Relaxed point defects in AlPd2Cu5 (P4/mmm)

Each is one defect in a periodic cell, named by the atoms that it adds and removes. Nearby atoms may have rearranged, and its site needn't be the most stable one. Unless it was free, the lattice is the bulk crystal's, which may come from another functional.

One Pd vacancy (Al10Cu50Pd19), relaxed in r2SCAN:
79
Lattice="8.825 2.9417 0 2.9417 -8.825 0 0 5.8833 -11.6071" pbc="T T T"
Al 2.981 -2.908 -11.524
Al 2.971 -0.041 -11.524
Al 5.839 -0.031 -11.533
Al 2.912 5.929 -11.532
Pd 7.394 -1.454 -10.102
Pd 1.469 1.424 -10.071
Pd 4.394 1.512 -10.097
Pd 7.299 1.466 -10.077
Pd 10.256 1.457 -10.091
Pd 1.49 4.381 -10.1
Pd 7.353 4.418 -10.08
Pd 4.41 4.458 -10.084
Pd 7.398 7.356 -10.077
Cu 3.039 -2.853 -8.553
Cu 5.796 -2.832 -8.561
Cu 3.047 -0.107 -8.557
Cu 5.771 -0.107 -8.563
Cu 8.826 0.002 -8.452
Cu 2.938 2.94 -8.455
Cu 8.784 2.899 -8.448
Cu 5.853 2.976 -8.447
Cu 5.898 5.918 -8.447
Cu 8.866 5.872 -8.448
Cu 4.435 -4.353 -7.179
Cu 7.312 -1.452 -7.178
Cu 10.351 -1.433 -7.183
Cu 1.508 1.39 -7.197
Cu 4.415 1.433 -7.186
Cu 7.27 1.41 -7.188
Cu 10.342 1.465 -7.18
Cu 7.357 4.428 -7.157
Cu 4.358 4.481 -7.187
Cu 4.414 -1.485 -7.08
Cu 8.801 2.895 -5.851
Cu 2.947 -2.943 -5.789
Cu 5.889 -2.916 -5.776
Cu 8.815 -2.914 -5.83
Cu 2.964 -0.007 -5.803
Cu 5.862 -0.015 -5.781
Cu 8.83 0.005 -5.825
Cu 0.042 2.944 -5.849
Cu 2.933 2.936 -5.843
Cu 5.856 2.958 -5.841
Cu 4.415 -4.414 -4.466
Cu 7.343 -4.42 -4.476
Cu 1.479 -1.457 -4.469
Cu 10.303 -1.49 -4.479
Cu 1.459 1.449 -4.515
Cu 4.414 1.493 -4.466
Cu 7.341 1.471 -4.477
Cu 7.363 4.414 -4.504
Cu 4.399 -1.473 -4.411
Cu 7.367 -1.459 -4.44
Cu 2.955 -5.907 -3.171
Cu 5.857 -5.902 -3.166
Cu 8.836 -2.97 -3.161
Cu 2.927 0.032 -3.152
Cu 8.853 0.014 -3.159
Cu 5.893 2.957 -3.155
Cu 8.824 2.952 -3.171
Cu 2.925 -2.955 -3.139
Cu 5.878 -2.953 -3.141
Cu 5.877 0.022 -3.142
Pd 4.406 -7.355 -1.468
Pd 4.408 -4.433 -1.502
Pd 7.339 -4.428 -1.515
Pd 10.315 -4.414 -1.499
Pd 4.399 -1.455 -1.509
Pd 7.363 -1.469 -1.536
Pd 10.307 -1.496 -1.513
Pd 1.472 -1.449 -1.5
Pd 4.401 1.479 -1.503
Pd 7.374 1.485 -1.515
Al 8.828 -5.881 -0.007
Al 8.806 -2.953 -0.001
Al 2.938 -2.944 -0.01
Al 5.876 -2.925 -0.01
Al 5.902 0.009 -0.01
Al 8.837 -0.015 -0.005

One Cu vacancy (Al10Cu49Pd20), relaxed in r2SCAN:
79
Lattice="8.825 2.9417 0 2.9417 -8.825 0 0 5.8833 -11.6071" pbc="T T T"
Al 2.941 -0.01 -11.597
Al 5.867 -0.013 -11.587
Al 8.831 0.001 -11.593
Al 8.835 2.921 -11.589
Al 2.93 2.959 -11.591
Al 2.935 5.884 -11.596
Al 5.902 5.897 -11.586
Al 8.823 5.892 -11.596
Pd 4.387 -1.493 -10.063
Pd 7.353 -1.47 -10.081
Pd 1.469 1.47 -10.085
Pd 4.401 1.489 -10.083
Pd 7.334 1.462 -10.081
Pd 10.315 1.45 -10.061
Pd 1.448 4.434 -10.063
Pd 4.428 4.422 -10.083
Pd 7.363 4.397 -10.083
Pd 7.375 7.378 -10.059
Cu 5.921 -2.945 -8.463
Cu 2.944 0.039 -8.462
Cu 8.787 0.005 -8.462
Cu 8.824 5.846 -8.462
Cu 5.823 -0.027 -8.439
Cu 5.884 2.944 -8.445
Cu 8.848 2.885 -8.436
Cu 2.915 2.997 -8.438
Cu 5.94 5.907 -8.437
Cu 4.3 -4.3 -7.244
Cu 4.298 -1.586 -7.244
Cu 10.405 -1.36 -7.241
Cu 10.409 1.36 -7.242
Cu 7.355 -1.47 -7.144
Cu 7.311 1.436 -7.14
Cu 1.469 1.469 -7.142
Cu 4.381 1.51 -7.141
Cu 4.449 4.446 -7.14
Cu 7.389 4.377 -7.138
Cu 2.948 -5.836 -5.834
Cu 5.84 -2.937 -5.837
Cu 8.897 -2.895 -5.839
Cu 5.804 -0.051 -5.841
Cu 2.94 -0.045 -5.837
Cu 8.868 -0.002 -5.835
Cu 5.884 2.945 -5.807
Cu 8.869 2.863 -5.839
Cu 2.894 3.017 -5.84
Cu 2.942 -2.945 -5.737
Cu 7.363 -4.377 -4.5
Cu 7.352 -1.469 -4.497
Cu 7.337 1.433 -4.502
Cu 1.471 1.471 -4.499
Cu 4.379 1.482 -4.504
Cu 7.387 4.404 -4.501
Cu 4.411 -4.399 -4.439
Cu 1.482 -1.483 -4.442
Cu 4.399 -1.483 -4.441
Cu 10.306 -1.465 -4.441
Cu 2.946 -5.892 -3.161
Cu 5.893 -5.873 -3.171
Cu 5.898 -2.936 -3.152
Cu 8.832 -2.946 -3.171
Cu 2.942 0.014 -3.161
Cu 5.867 0.004 -3.171
Cu 8.814 -0.004 -3.16
Cu 5.878 2.94 -3.186
Cu 8.817 2.928 -3.179
Cu 2.943 -2.946 -3.113
Pd 4.414 -7.355 -1.529
Pd 4.418 -4.419 -1.507
Pd 7.363 -4.417 -1.516
Pd 10.296 -4.421 -1.53
Pd 1.466 -1.467 -1.52
Pd 4.418 -1.461 -1.507
Pd 7.36 -1.469 -1.516
Pd 10.293 -1.479 -1.505
Pd 4.413 1.477 -1.512
Pd 7.346 1.469 -1.528
Al 5.886 -2.942 -0.005
Al 8.822 2.942 -0.011

One Al vacancy (Al9Cu50Pd20), relaxed in r2SCAN:
79
Lattice="8.825 2.9417 0 2.9417 -8.825 0 0 5.8833 -11.6071" pbc="T T T"
Al 8.872 -0.002 -11.603
Al 8.84 2.919 -11.604
Al 5.907 5.9 -11.605
Pd 4.388 -1.496 -10.101
Pd 7.35 -1.472 -10.099
Pd 10.318 1.446 -10.097
Pd 1.47 1.472 -10.097
Pd 4.395 1.471 -10.097
Pd 7.348 1.456 -10.092
Pd 1.447 4.438 -10.103
Pd 4.412 4.427 -10.098
Pd 7.368 4.414 -10.093
Pd 7.376 7.378 -10.097
Cu 2.944 -2.943 -8.451
Cu 5.869 -2.938 -8.462
Cu 2.941 -0.017 -8.462
Cu 5.856 -0.021 -8.469
Cu 8.834 -0.008 -8.46
Cu 5.877 2.945 -8.47
Cu 8.845 2.918 -8.473
Cu 2.923 2.969 -8.469
Cu 5.903 5.903 -8.468
Cu 8.833 5.902 -8.46
Cu 7.351 -1.476 -7.151
Cu 1.475 1.472 -7.157
Cu 4.4 1.479 -7.162
Cu 7.341 1.458 -7.169
Cu 4.414 4.427 -7.16
Cu 7.364 4.409 -7.169
Cu 4.407 -4.398 -7.134
Cu 4.409 -1.481 -7.135
Cu 10.304 -1.462 -7.134
Cu 10.305 1.458 -7.142
Cu 8.829 -2.95 -5.804
Cu 2.945 -2.934 -5.773
Cu 5.889 -2.944 -5.787
Cu 2.949 0.002 -5.804
Cu 5.883 0 -5.804
Cu 8.817 -0.002 -5.803
Cu 0 2.942 -5.804
Cu 5.878 2.944 -5.82
Cu 8.821 2.934 -5.834
Cu 2.937 2.95 -5.803
Cu 1.462 -1.458 -4.465
Cu 1.463 1.462 -4.473
Cu 4.416 1.476 -4.456
Cu 7.357 1.481 -4.472
Cu 7.359 4.398 -4.473
Cu 4.403 -4.409 -4.438
Cu 7.353 -4.427 -4.447
Cu 4.426 -1.458 -4.438
Cu 7.367 -1.479 -4.445
Cu 10.292 -1.472 -4.45
Cu 8.822 2.943 -3.156
Cu 2.933 -5.902 -3.147
Cu 5.863 -5.903 -3.139
Cu 8.844 -2.969 -3.138
Cu 2.922 -2.918 -3.134
Cu 5.889 -2.945 -3.137
Cu 2.933 0.008 -3.147
Cu 5.911 0.021 -3.138
Cu 8.826 0.017 -3.145
Cu 5.897 2.938 -3.145
Pd 4.39 -7.378 -1.51
Pd 4.399 -4.414 -1.514
Pd 7.355 -4.427 -1.509
Pd 10.32 -4.438 -1.504
Pd 4.418 -1.456 -1.515
Pd 7.372 -1.471 -1.51
Pd 10.296 -1.472 -1.51
Pd 1.449 -1.446 -1.51
Pd 4.416 1.472 -1.508
Pd 7.379 1.496 -1.506
Al 2.938 -5.933 0
Al 5.86 -5.9 -0.002
Al 2.926 -2.919 -0.003
Al 5.883 -2.942 0
Al 2.894 0.002 -0.004
Al 8.828 0.049 0
